Relaxed structures from a DFT study of interstitial H in amorphous Ga-Zn oxide (Ga:Zn = 2:1)

They can include metastable forms and reference structures, such as a clean host or a free molecule. Learned potentials proposed many of the starting structures, and made any amorphous part.

A periodic cell (Ga48HO96Zn24, charge +1), relaxed in r2SCAN:
169
Lattice="12.6909 0 0 0 12.6909 0 0 0 12.6909" pbc="T T T"
Ga 10.361 2.011 0.104
O 0.975 6.852 0.117
Ga 10.272 11.523 0.102
O 11.454 0.431 0.165
O 5.426 9.336 0.272
O 8.263 9.902 0.275
Ga 5.407 3.095 0.426
Ga 7.556 0.669 0.538
Ga 2.007 2.484 0.567
Ga 7.496 5.535 0.578
O 3.704 6.539 0.61
O 7.312 7.348 0.55
Ga 8.952 8.228 0.637
O 1.046 4.027 0.711
Zn 1.012 10.374 0.663
O 3.509 12.101 0.819
O 2.638 9.296 0.962
O 8.783 1.918 1.056
Ga 4.128 10.369 1.071
O 12.328 8.916 1.26
O 11.541 5.789 1.503
O 11.209 2.767 1.601
Ga 0.148 7.176 1.822
Zn 5.947 8.187 1.824
O 10.072 10.805 1.798
O 1.471 1.345 1.903
Ga 12.322 4.159 1.929
O 7.083 12.186 1.873
Ga 8.148 10.664 2.129
O 5.868 3.32 2.265
O 8.041 5.404 2.317
Ga 3.328 6.221 2.325
O 9.697 8.106 2.297
O 0.565 11.518 2.278
Ga 2.819 0.123 2.42
Ga 12.519 0.538 2.526
Ga 11.132 9.254 2.673
Zn 9.668 2.052 2.797
O 4.62 10.549 2.849
O 4.279 1.152 2.912
O 3.273 4.314 2.883
O 1.65 6.702 2.865
O 7.165 9.245 2.897
O 10.709 0.465 3.013
H 2.321 4.19 3.129
O 4.6 7.405 3.145
Ga 7.245 4.075 3.246
Zn 5.6 12.272 3.19
Ga 4.471 2.894 3.435
O 0.48 4.058 3.494
Zn 9.128 6.649 3.467
O 12.01 7.678 3.624
Zn 3.751 9.201 3.918
O 8.476 2.918 3.985
Ga 0.948 10.826 4.036
O 8.629 10.998 4.025
O 2.489 11.977 4.024
O 1.807 9.17 4.107
O 11.581 10.396 4.129
Ga 10.282 11.78 4.143
O 0.26 1.046 4.309
O 10.197 5.313 4.371
Ga 1.001 7.586 4.46
Zn 5.365 6.428 4.618
Ga 7.84 9.401 4.615
Ga 0.007 2.813 4.679
O 6.583 4.973 4.705
O 8.54 7.764 5.043
O 4.945 2.971 5.17
Ga 9.491 3.894 5.223
O 5.53 12.425 5.175
Zn 11.482 6.328 5.291
O 10.97 2.764 5.447
O 3.545 5.642 5.527
Zn 3.719 11.61 5.521
O 0.707 6.179 5.595
Zn 1.393 0.411 5.778
O 0.847 11.171 5.917
O 10.425 12.367 5.909
O 1.26 3.151 5.974
Ga 1.951 4.898 6
O 3.728 9.703 5.955
O 6.751 9.896 6.038
Zn 4.822 1.384 6.196
Ga 6.433 3.784 6.196
Zn 11.741 10.177 6.247
O 5.47 7.394 6.3
Ga 6.499 11.669 6.542
O 3.168 0.472 6.644
Ga 10.922 1.312 6.58
O 8.356 4.095 6.625
O 0.158 8.627 6.632
O 9.695 9.727 6.608
Ga 9.2 7.954 6.767
Ga 5.251 9.14 6.869
Zn 1.836 9.714 6.911
O 10.695 6.875 7.016
O 6.461 2.116 7.11
Ga 4.415 6.096 7.093
O 8.017 12.446 7.082
O 12.682 1.107 7.238
Ga 9.54 11.392 7.427
O 5.626 4.785 7.573
O 2.057 4.553 7.824
Ga 0.987 2.938 7.894
O 5.253 11.267 7.862
Ga 7.912 1.442 7.983
O 9.764 1.627 7.994
Ga 12.081 7.745 8.043
Zn 8.693 5.249 8.08
O 8.148 7.205 8.147
O 11.437 11.169 8.06
O 3.401 6.799 8.409
Ga 12.676 12.438 8.516
Zn 2.987 0.443 8.584
O 12.056 3.456 8.605
O 5.369 8.725 8.713
O 2.073 9.138 8.715
O 2.099 2.064 9.024
O 0.299 6.502 9.036
O 1.591 11.764 8.983
Ga 2 5.848 9.104
O 9.077 11.111 9.242
Ga 6.711 7.579 9.283
O 7.732 3.84 9.437
Ga 5.968 4.403 9.372
Ga 3.623 8.425 9.443
Zn 10.987 2.124 9.49
Zn 11.727 5.105 9.47
O 11.064 8.458 9.452
O 7.342 0.889 9.657
O 9.804 5.531 9.693
Ga 4.997 11.228 9.684
Zn 10.784 10.357 9.755
O 11.912 0.505 10.023
O 4.87 3.204 10.13
O 5.941 6.112 10.078
Zn 9.485 7.537 10.097
O 4.221 0.207 10.177
Ga 1.8 10.336 10.213
Zn 2.954 3.034 10.448
Ga 8.041 12.05 10.362
Zn 5.712 1.526 10.484
O 3.706 10.178 10.451
O 7.696 8.389 10.608
Ga 8.999 4.14 10.706
O 2.143 4.846 10.669
O 6.503 11.062 10.786
O 3.498 7.418 10.957
O 10.055 2.676 11.112
O 11.905 5.021 11.448
O 1.13 9.014 11.364
Ga 0.166 0.329 11.564
O 11.165 10.498 11.617
Zn 3.017 0.037 11.74
O 1.571 1.548 11.727
Zn 4.775 6.111 11.725
O 1.305 11.58 11.747
Zn 11.975 8.699 11.8
Ga 6.842 9.533 11.813
Ga 0.964 5.215 11.995
O 10.248 7.574 12.11
O 8.765 12.443 12.054
O 6.213 1.585 12.413
O 9.033 4.98 12.366
Ga 2.48 7.934 12.394
O 6.055 4.722 12.523
Ga 10.7 5.815 12.542
O 3.665 2.881 12.672

A periodic cell (Ga48HO96Zn24, charge +1), relaxed in HSE06:
169
Lattice="12.6909 0 0 0 12.6909 0 0 0 12.6909" pbc="T T T"
O 3.676 2.866 0.022
O 11.441 0.446 0.131
Ga 10.358 2.021 0.092
O 0.958 6.855 0.081
Ga 10.276 11.543 0.096
O 5.43 9.337 0.274
O 8.259 9.89 0.283
Ga 5.417 3.095 0.436
Ga 7.556 0.661 0.539
Ga 2.01 2.477 0.569
Ga 7.5 5.532 0.595
O 3.68 6.531 0.584
O 7.32 7.34 0.572
Zn 1.008 10.365 0.642
O 1.047 4.016 0.703
Ga 8.952 8.225 0.65
O 3.518 12.089 0.823
O 2.637 9.29 0.944
O 8.794 1.889 1.055
Ga 4.123 10.356 1.069
O 12.317 8.921 1.238
O 11.55 5.784 1.492
O 11.181 2.81 1.573
Ga 0.134 7.183 1.778
Zn 5.962 8.201 1.833
O 10.07 10.821 1.788
O 1.478 1.32 1.892
Ga 12.329 4.157 1.922
O 7.09 12.183 1.874
Ga 8.157 10.666 2.127
O 5.887 3.311 2.273
O 8.052 5.397 2.328
Ga 3.338 6.212 2.296
O 9.702 8.119 2.305
O 0.57 11.494 2.291
Ga 2.838 0.118 2.421
Ga 12.562 0.51 2.572
Ga 11.14 9.261 2.66
Zn 9.69 2.052 2.783
O 1.65 6.69 2.802
O 4.628 10.529 2.84
O 4.285 1.149 2.921
O 3.291 4.32 2.885
O 7.179 9.255 2.904
O 10.752 0.472 3.028
H 2.343 4.188 3.122
O 4.601 7.38 3.132
Zn 5.605 12.259 3.19
Ga 7.258 4.07 3.255
Ga 4.486 2.891 3.433
O 0.491 4.031 3.478
Zn 9.146 6.65 3.477
O 12.024 7.683 3.595
Zn 3.763 9.195 3.924
O 8.508 2.933 3.979
Ga 0.969 10.8 4.036
O 8.644 10.998 4.02
O 2.503 11.953 4.01
O 1.821 9.143 4.124
O 11.581 10.39 4.122
Ga 10.294 11.778 4.134
O 0.302 1.058 4.323
O 10.214 5.338 4.419
Ga 1.023 7.545 4.377
Zn 5.341 6.403 4.624
Ga 7.855 9.407 4.615
Ga 0.015 2.817 4.688
O 6.579 4.96 4.704
O 8.551 7.776 5.051
O 4.952 2.968 5.164
Ga 9.504 3.902 5.23
O 5.535 12.413 5.179
Zn 11.488 6.378 5.336
O 10.976 2.758 5.442
O 3.541 5.626 5.547
Zn 3.721 11.61 5.527
O 0.721 6.203 5.569
Zn 1.393 0.392 5.8
O 0.855 11.155 5.902
O 10.426 12.365 5.9
O 1.241 3.179 5.99
Ga 1.939 4.915 6.019
O 3.737 9.7 5.956
O 6.749 9.887 6.029
Zn 4.83 1.38 6.181
Ga 6.437 3.784 6.2
Zn 11.737 10.185 6.25
O 5.454 7.384 6.295
Ga 6.498 11.652 6.542
O 3.174 0.469 6.647
Ga 10.921 1.306 6.573
O 8.359 4.106 6.619
O 9.685 9.73 6.622
O 0.124 8.646 6.7
Ga 9.187 7.962 6.779
Ga 5.255 9.128 6.861
Zn 1.828 9.679 6.901
O 6.47 2.116 7.101
Ga 4.411 6.093 7.103
O 10.684 6.899 7.054
O 8.013 12.437 7.066
O 12.675 1.102 7.237
Ga 9.537 11.397 7.421
O 5.618 4.778 7.575
O 2.018 4.577 7.836
Ga 0.969 2.952 7.899
O 5.267 11.26 7.867
Ga 7.908 1.421 7.968
O 9.756 1.616 7.977
Zn 8.677 5.255 8.088
O 8.132 7.211 8.149
Ga 12.058 7.765 8.097
O 11.423 11.187 8.063
O 3.391 6.799 8.407
Ga 12.668 12.444 8.52
Zn 2.971 0.448 8.587
O 12.039 3.454 8.605
O 5.366 8.713 8.7
O 2.092 9.15 8.716
O 2.095 2.078 9.007
O 1.579 11.768 8.986
Ga 1.988 5.868 9.115
O 0.285 6.511 9.061
O 9.062 11.129 9.232
Ga 6.703 7.58 9.289
O 7.722 3.868 9.447
Ga 5.959 4.406 9.373
Ga 3.627 8.43 9.438
Zn 10.965 2.117 9.484
Zn 11.719 5.1 9.48
O 11.06 8.469 9.519
O 7.335 0.888 9.644
O 9.796 5.536 9.703
Ga 5 11.233 9.682
Zn 10.758 10.38 9.756
O 11.925 0.522 10.021
O 4.866 3.21 10.136
O 5.925 6.114 10.071
Zn 9.47 7.53 10.126
O 4.222 0.206 10.175
Ga 1.813 10.342 10.207
Zn 2.947 3.049 10.427
O 3.713 10.183 10.445
Ga 8.03 12.056 10.36
Zn 5.71 1.528 10.491
O 7.678 8.382 10.62
Ga 8.991 4.149 10.71
O 2.13 4.85 10.667
O 6.504 11.057 10.78
O 3.487 7.424 10.944
O 10.036 2.682 11.104
O 1.128 9.035 11.358
O 11.895 5.005 11.456
Ga 0.171 0.339 11.561
O 11.157 10.514 11.614
Zn 3.019 0.035 11.747
O 1.581 1.55 11.728
Zn 4.771 6.115 11.721
Zn 11.956 8.705 11.744
O 1.306 11.591 11.743
Ga 6.843 9.54 11.82
Ga 0.952 5.206 11.993
O 10.236 7.558 12.127
O 8.749 12.429 12.051
O 6.227 1.594 12.416
O 9.025 4.977 12.37
Ga 2.467 7.935 12.375
O 6.056 4.727 12.548
Ga 10.692 5.802 12.545

A periodic cell (Ga48HO96Zn24, charge +1), relaxed in r2SCAN:
169
Lattice="12.6909 0 0 0 12.6909 0 0 0 12.6909" pbc="T T T"
Ga 10.365 1.972 0.038
O 0.93 6.872 0.044
Ga 10.323 11.506 0.055
O 11.496 0.408 0.157
O 8.3 9.906 0.248
O 5.459 9.323 0.268
Ga 5.471 3.085 0.417
Ga 7.583 0.665 0.51
Ga 7.518 5.548 0.546
O 7.375 7.367 0.52
Ga 9.019 8.243 0.593
Zn 1.087 10.375 0.606
Ga 2.22 2.573 0.817
O 1.201 4.199 0.803
O 3.612 6.341 0.75
O 3.497 12.04 0.804
O 8.809 1.918 1.023
O 2.682 9.242 1.027
Ga 4.165 10.337 1.083
O 12.359 8.899 1.281
O 11.271 2.733 1.485
O 11.517 5.817 1.452
Ga 12.27 4.178 1.833
Zn 6.119 8.265 1.805
O 10.126 10.807 1.765
O 7.126 12.185 1.847
O 1.5 1.273 1.899
Ga 2.621 5.298 1.88
Ga 0.194 7.189 1.88
Ga 8.227 10.702 2.108
O 5.93 3.222 2.241
O 0.593 11.475 2.241
O 8.02 5.42 2.292
H 4.119 7.174 2.33
O 9.707 8.114 2.277
Ga 2.842 0.039 2.428
Ga 12.534 0.494 2.454
O 3.087 3.633 2.501
Ga 11.134 9.262 2.656
Zn 9.68 2.052 2.754
O 1.551 6.401 2.807
O 4.348 0.997 2.899
O 7.217 9.343 2.906
O 4.607 10.544 2.871
O 10.732 0.474 2.99
O 4.691 7.567 3.037
Ga 7.24 4.073 3.221
Zn 5.671 12.217 3.204
Ga 4.473 2.762 3.36
Zn 9.031 6.714 3.49
O 12.641 4.152 3.584
O 12.006 7.652 3.644
O 8.47 2.896 3.948
Zn 3.649 9.229 3.918
Ga 0.938 10.797 4.021
O 8.672 11.065 4.02
O 2.476 11.928 4.044
O 1.716 9.093 4.085
O 11.602 10.398 4.119
Ga 10.327 11.818 4.164
O 0.269 0.994 4.266
O 10.018 5.342 4.395
Zn 11.811 5.754 4.507
Zn 5.201 6.346 4.5
Ga 7.842 9.502 4.636
Ga 12.635 2.722 4.666
O 6.572 5.007 4.66
Ga 0.687 7.843 4.928
O 8.518 7.857 5.027
O 4.977 2.962 5.085
Ga 9.452 3.853 5.215
O 5.574 12.419 5.2
O 10.925 2.722 5.471
O 3.559 5.576 5.476
Zn 3.768 11.636 5.51
O 0.662 6.132 5.616
Zn 1.414 0.397 5.75
O 1.237 3.13 5.892
Ga 1.952 4.861 5.911
O 0.842 11.152 5.927
O 10.468 12.363 5.936
O 3.688 9.743 5.98
O 6.754 9.933 6.077
Zn 4.856 1.409 6.162
Ga 6.439 3.824 6.162
O 5.361 7.413 6.152
Zn 11.737 10.276 6.302
O 3.184 0.506 6.62
Ga 10.91 1.31 6.641
O 8.368 4.119 6.647
O 0.126 8.614 6.602
O 9.744 9.773 6.613
Ga 6.512 11.707 6.619
Ga 9.225 8.005 6.722
Ga 5.236 9.125 6.826
O 6.47 2.158 7.085
Ga 4.402 6.111 7.05
O 10.566 6.764 7.061
Zn 1.867 9.904 7.085
O 8.035 12.505 7.119
O 0.013 1.104 7.223
O 5.628 4.823 7.524
Ga 9.53 11.428 7.465
O 2.092 4.494 7.741
Ga 1.003 2.901 7.849
Zn 9.062 5.46 7.81
O 5.239 11.302 7.9
Ga 11.993 7.606 7.962
Ga 7.9 1.557 8.058
O 9.77 1.616 8.054
O 8.149 7.276 8.11
O 11.459 11.223 8.107
O 3.403 6.754 8.426
Ga 0.045 12.469 8.548
Zn 3.029 0.457 8.565
O 12.072 3.445 8.552
O 5.35 8.658 8.656
O 2.048 9.068 8.779
O 1.651 11.678 8.842
Ga 1.98 5.774 9.021
O 0.279 6.437 8.988
O 2.041 2.014 9.054
Ga 5.992 4.372 9.303
Ga 6.71 7.537 9.256
O 9.094 11.069 9.262
O 11.068 8.422 9.373
Zn 11.031 2.133 9.497
O 7.661 3.579 9.459
Zn 11.7 5.052 9.467
Ga 3.639 8.38 9.475
O 7.284 0.814 9.636
O 9.771 5.486 9.652
Zn 10.821 10.305 9.74
Ga 5.011 11.257 9.718
O 4.82 3.203 10.022
Zn 9.468 7.549 10.029
O 12.024 0.565 10.052
O 5.984 6.059 10.067
O 4.211 0.225 10.194
Ga 1.848 10.357 10.229
O 3.74 10.149 10.431
Ga 8.051 12.029 10.358
Zn 5.716 1.578 10.455
Zn 2.928 2.979 10.503
Ga 8.937 4.093 10.623
O 2.132 4.838 10.628
O 7.69 8.369 10.582
O 6.515 11.052 10.806
O 10.05 2.665 11.072
O 3.591 7.425 11.056
O 11.89 4.926 11.453
O 1.191 9.091 11.458
Ga 0.263 0.452 11.61
O 11.195 10.437 11.601
Zn 4.755 6.028 11.75
O 1.368 11.663 11.681
Zn 3.058 0.143 11.788
Ga 6.87 9.511 11.796
O 1.615 1.692 11.884
Ga 0.936 5.239 11.912
Zn 12.035 8.662 11.859
O 8.817 12.451 12.03
O 10.28 7.562 12.052
O 9.012 4.963 12.291
O 6.254 1.581 12.374
O 6.062 4.736 12.526
Ga 10.67 5.795 12.492
Ga 2.501 7.898 12.455
O 3.749 2.874 12.568

A periodic cell (Ga48HO96Zn24, charge +1), relaxed in HSE06:
169
Lattice="12.6909 0 0 0 12.6909 0 0 0 12.6909" pbc="T T T"
Ga 10.365 1.979 0.023
O 0.94 6.871 0.046
Ga 10.32 11.523 0.045
O 11.476 0.417 0.117
O 5.466 9.336 0.269
O 8.297 9.9 0.254
Ga 5.473 3.088 0.417
Ga 7.583 0.662 0.506
O 7.381 7.363 0.537
Ga 7.522 5.548 0.561
Ga 9.016 8.243 0.6
Zn 1.098 10.382 0.606
Ga 2.223 2.568 0.816
O 1.204 4.191 0.795
O 3.614 6.345 0.76
O 3.496 12.034 0.811
O 8.821 1.895 1.015
O 2.687 9.245 1.017
Ga 4.166 10.335 1.084
O 12.362 8.9 1.28
O 11.53 5.814 1.447
O 11.256 2.757 1.458
Ga 12.277 4.174 1.82
Zn 6.125 8.278 1.809
O 10.125 10.818 1.752
O 7.135 12.187 1.846
O 1.51 1.267 1.906
Ga 2.619 5.295 1.87
Ga 0.197 7.19 1.872
Ga 8.234 10.707 2.103
O 5.933 3.222 2.24
O 8.016 5.414 2.304
H 4.143 7.156 2.317
O 9.711 8.123 2.28
O 0.602 11.47 2.257
Ga 2.856 0.037 2.434
Ga 12.573 0.483 2.506
O 3.096 3.635 2.489
Ga 11.137 9.268 2.647
Zn 9.699 2.053 2.736
O 1.535 6.376 2.794
O 4.354 0.996 2.903
O 7.226 9.355 2.906
O 4.608 10.534 2.869
O 10.77 0.481 3.004
O 4.7 7.548 3.032
Ga 7.242 4.065 3.226
Zn 5.675 12.212 3.201
Ga 4.475 2.763 3.353
Zn 9.039 6.713 3.499
O 12.63 4.125 3.57
O 12.013 7.655 3.634
O 8.492 2.904 3.935
Zn 3.652 9.213 3.914
Ga 0.954 10.785 4.027
O 8.687 11.061 4.013
O 2.485 11.918 4.041
O 1.718 9.081 4.102
O 11.606 10.396 4.11
Ga 10.335 11.815 4.155
O 0.3 1.009 4.288
O 10.028 5.347 4.412
Zn 11.83 5.745 4.455
Zn 5.189 6.331 4.512
Ga 7.85 9.505 4.629
Ga 12.637 2.728 4.687
O 6.563 4.99 4.659
Ga 0.667 7.845 4.934
O 8.517 7.864 5.03
O 4.977 2.959 5.076
Ga 9.456 3.855 5.214
O 5.578 12.409 5.201
O 10.924 2.717 5.473
O 3.554 5.563 5.497
Zn 3.772 11.633 5.513
O 0.659 6.134 5.6
Zn 1.419 0.386 5.774
O 1.224 3.148 5.912
Ga 1.941 4.874 5.929
O 0.849 11.14 5.924
O 10.469 12.358 5.928
O 3.697 9.739 5.979
Zn 4.862 1.405 6.143
O 6.749 9.92 6.063
Ga 6.441 3.824 6.168
O 5.346 7.401 6.159
Zn 11.737 10.278 6.302
O 3.193 0.5 6.628
Ga 10.913 1.3 6.633
O 8.368 4.127 6.637
O 0.114 8.608 6.606
O 9.741 9.769 6.618
Ga 6.508 11.685 6.612
Ga 9.211 8.007 6.727
Ga 5.239 9.112 6.824
O 6.484 2.152 7.068
Ga 4.397 6.102 7.065
O 10.546 6.775 7.078
Zn 1.875 9.877 7.072
O 8.032 12.482 7.099
O 0.007 1.099 7.226
O 5.622 4.814 7.531
Ga 9.533 11.422 7.457
O 2.068 4.509 7.753
Zn 9.048 5.465 7.818
Ga 0.991 2.914 7.861
O 5.253 11.289 7.901
Ga 7.899 1.515 8.025
O 9.762 1.599 8.034
Ga 11.973 7.609 7.967
O 8.131 7.281 8.11
O 11.454 11.228 8.102
O 3.393 6.755 8.429
Ga 0.038 12.468 8.55
Zn 3.014 0.463 8.574
O 12.061 3.441 8.56
O 5.343 8.649 8.651
O 2.056 9.076 8.78
O 1.64 11.685 8.859
O 2.043 2.031 9.05
Ga 1.967 5.789 9.027
O 0.266 6.442 8.981
Ga 5.988 4.383 9.313
Ga 6.704 7.543 9.264
O 9.089 11.087 9.251
O 11.053 8.428 9.373
Zn 11.01 2.122 9.488
O 7.653 3.616 9.485
Zn 11.697 5.051 9.473
Ga 3.638 8.381 9.477
O 7.287 0.818 9.62
O 9.769 5.494 9.66
Zn 10.803 10.307 9.734
Ga 5.01 11.258 9.713
O 12.035 0.576 10.045
O 4.825 3.207 10.026
Zn 9.464 7.544 10.037
O 5.962 6.071 10.065
O 4.216 0.221 10.193
Ga 1.852 10.357 10.229
Ga 8.043 12.034 10.349
O 3.741 10.152 10.423
Zn 5.721 1.581 10.455
Zn 2.933 2.998 10.495
Ga 8.935 4.109 10.634
O 2.119 4.85 10.627
O 7.679 8.367 10.592
O 6.517 11.047 10.791
O 10.046 2.682 11.066
O 3.587 7.436 11.06
O 11.89 4.941 11.459
O 1.188 9.096 11.456
Ga 0.261 0.452 11.605
O 11.18 10.445 11.595
O 1.364 11.663 11.681
Zn 3.056 0.142 11.792
Zn 4.757 6.042 11.762
Ga 6.874 9.521 11.798
O 1.617 1.68 11.893
Ga 0.932 5.242 11.917
Zn 12.026 8.685 11.867
O 8.798 12.438 12.022
O 10.277 7.563 12.067
O 9.013 4.974 12.301
O 6.265 1.591 12.375
Ga 2.494 7.907 12.449
O 6.064 4.742 12.543
Ga 10.669 5.8 12.498
O 3.754 2.86 12.575

A periodic cell (Ga48HO96Zn24, charge +1), relaxed in r2SCAN:
169
Lattice="12.6909 0 0 0 12.6909 0 0 0 12.6909" pbc="T T T"
Ga 10.453 1.997 0.089
O 11.643 0.444 0.234
O 3.829 2.238 0.176
Ga 10.44 11.505 0.157
O 3.181 6.137 0.26
O 5.418 9.239 0.344
O 8.24 9.85 0.307
Zn 1.511 10.805 0.411
Ga 7.696 0.668 0.5
Ga 5.497 2.973 0.457
Ga 7.449 5.471 0.602
O 7.309 7.285 0.579
Ga 8.935 8.175 0.651
Ga 2.184 2.741 0.828
O 1.182 4.306 0.91
O 3.499 11.888 0.932
O 8.899 1.9 1.075
O 2.636 9.166 1.07
Ga 4.208 10.216 1.273
O 11.543 5.852 1.532
O 12.241 8.932 1.472
O 11.313 2.733 1.581
H 0.082 9.735 1.676
O 1.523 1.259 1.767
O 10.075 10.764 1.825
Ga 12.305 4.199 1.885
Ga 0.215 7.168 1.904
Zn 5.96 8.033 1.904
O 7.145 12.217 1.86
Ga 3.2 5.676 2.023
Ga 8.158 10.63 2.106
O 0.555 11.38 2.145
Ga 12.528 0.477 2.338
O 6.055 3.047 2.273
O 8.004 5.333 2.344
Ga 2.873 0.153 2.434
O 3.289 3.863 2.427
O 9.594 8.02 2.359
O 1.812 6.724 2.69
Zn 9.747 2.038 2.824
O 4.587 6.836 2.751
Ga 10.966 9.103 2.882
O 7.098 9.267 2.887
O 10.758 0.42 3.003
O 4.364 1.062 2.953
Zn 3.018 8.364 3.021
O 4.375 9.837 3.058
Zn 5.993 0.037 3.281
Ga 7.28 3.974 3.293
Ga 4.506 2.859 3.367
O 12.671 4.185 3.645
Zn 8.926 6.603 3.583
O 11.985 7.567 3.697
O 2.508 11.89 3.947
O 8.498 2.801 4.034
Ga 0.937 10.801 4.01
O 8.609 10.979 4.016
O 11.567 10.341 4.149
Ga 10.279 11.744 4.122
O 0.381 0.992 4.151
O 1.604 9.081 4.169
O 9.979 5.299 4.524
Zn 5.189 6.191 4.46
Ga 12.642 2.677 4.646
Zn 11.774 5.714 4.6
Ga 7.718 9.434 4.613
O 6.637 4.915 4.741
Zn 4.045 10.905 4.688
O 5.074 2.864 5.074
O 8.493 7.844 5.065
Ga 0.562 7.907 5.094
O 5.557 12.268 5.08
Ga 9.442 3.782 5.321
O 10.919 2.631 5.431
O 3.546 5.419 5.477
Zn 1.593 0.364 5.642
O 0.653 6.157 5.644
O 1.174 3.143 5.913
O 0.828 11.202 5.877
O 10.46 12.27 5.908
Ga 1.899 4.85 5.956
Zn 4.808 1.267 6.091
O 5.379 7.234 6.11
O 6.669 9.845 6.09
Ga 6.452 3.73 6.237
O 3.685 9.817 6.226
Zn 11.759 10.363 6.361
Ga 10.909 1.217 6.605
Ga 6.4 11.619 6.615
O 3.141 0.672 6.65
O 0.01 8.655 6.707
Ga 5.171 8.922 6.729
O 9.768 9.722 6.705
O 8.386 4.055 6.776
Ga 9.178 7.992 6.773
Ga 4.367 5.989 7.045
O 8.001 12.363 7.032
O 6.471 2.039 7.078
O 12.672 1.114 7.197
O 10.532 6.786 7.185
Zn 1.988 10.174 7.151
Ga 9.514 11.374 7.489
O 5.574 4.706 7.591
Ga 0.921 2.872 7.832
O 2.037 4.485 7.791
Zn 9.094 5.445 7.892
Ga 7.891 1.337 7.97
O 9.753 1.494 8.017
O 5.261 11.681 8.007
Ga 11.945 7.655 8.083
O 8.123 7.256 8.18
O 11.466 11.287 8.161
O 3.351 6.808 8.322
Zn 3.139 0.523 8.544
O 12.002 3.453 8.567
O 5.352 8.682 8.589
Ga 0.076 12.553 8.564
O 1.987 9.161 8.808
O 1.692 11.743 8.751
Ga 1.954 5.836 9.015
O 1.913 1.943 9.053
O 0.246 6.464 9.051
Ga 6.664 7.565 9.283
O 9.088 11.039 9.295
Ga 5.909 4.391 9.402
Ga 3.617 8.481 9.363
Zn 10.956 2.11 9.476
Zn 11.743 5.014 9.603
O 11.126 8.447 9.604
O 7.375 0.797 9.656
O 7.529 3.599 9.719
O 9.772 5.474 9.746
Zn 10.851 10.401 9.806
Ga 5.087 11.404 9.775
O 12.03 0.591 10.093
O 5.858 6.106 10.082
Zn 9.441 7.548 10.13
O 4.3 0.368 10.244
O 4.709 3.28 10.224
Ga 1.959 10.539 10.183
Zn 5.835 1.701 10.404
Zn 2.745 3.03 10.385
O 3.809 10.245 10.362
Ga 8.094 12.007 10.429
O 2.131 4.924 10.625
O 7.63 8.361 10.636
Ga 8.926 4.092 10.726
O 3.503 7.569 10.937
O 6.54 11.08 10.915
O 10.083 2.669 11.12
O 1.233 9.448 11.545
Ga 0.403 0.736 11.564
O 11.973 4.974 11.559
Zn 4.579 5.998 11.601
Zn 12.085 8.631 11.629
O 1.673 12.076 11.595
O 11.255 10.439 11.667
O 1.424 2.223 11.835
Ga 6.807 9.487 11.861
Zn 3.431 0.423 11.987
Ga 1.069 5.348 12.048
O 10.231 7.557 12.134
O 8.919 12.413 12.082
O 6.398 1.585 12.329
Ga 2.394 7.993 12.32
O 9.015 4.946 12.397
Ga 10.692 5.805 12.545
O 0.702 7.113 12.621
O 5.913 4.705 12.656
